Relaxed surfaces of Sn4PClS2 (C2)

Miller indices refer to the conventional cell with roughly a = 8.2 Å, b = 8.6 Å, c = 11.6 Å, beta = 90.5°. A slab's termination, or an adsorbate's site, needn't be the most stable one. Unless it was free, the lattice is the bulk crystal's, which may come from another functional.

A (001) slab (2 Cl, 2 P, 4 S and 8 Sn atoms), relaxed in r2SCAN+rVV10:
16
Lattice="5.9599 0 0 -0.201 5.9565 0 0 0 23.0053" pbc="T T F"
Sn 0.481 0.953 7.209
Sn 3.097 3.842 7.187
Cl 3.522 0.977 7.369
P 0.466 3.551 7.415
S 3.401 3.951 9.741
S 0.622 0.509 9.777
Sn 0.142 3.889 9.861
Sn 3.171 0.455 10.502
Sn 5.332 2.69 12.504
Sn 1.798 5.602 13.144
S 5.192 5.235 13.228
S 1.845 2.342 13.264
Cl 4.822 2.321 15.636
P 2.146 5.289 15.59
Sn 1.945 2.65 15.818
Sn 4.744 5.362 15.796
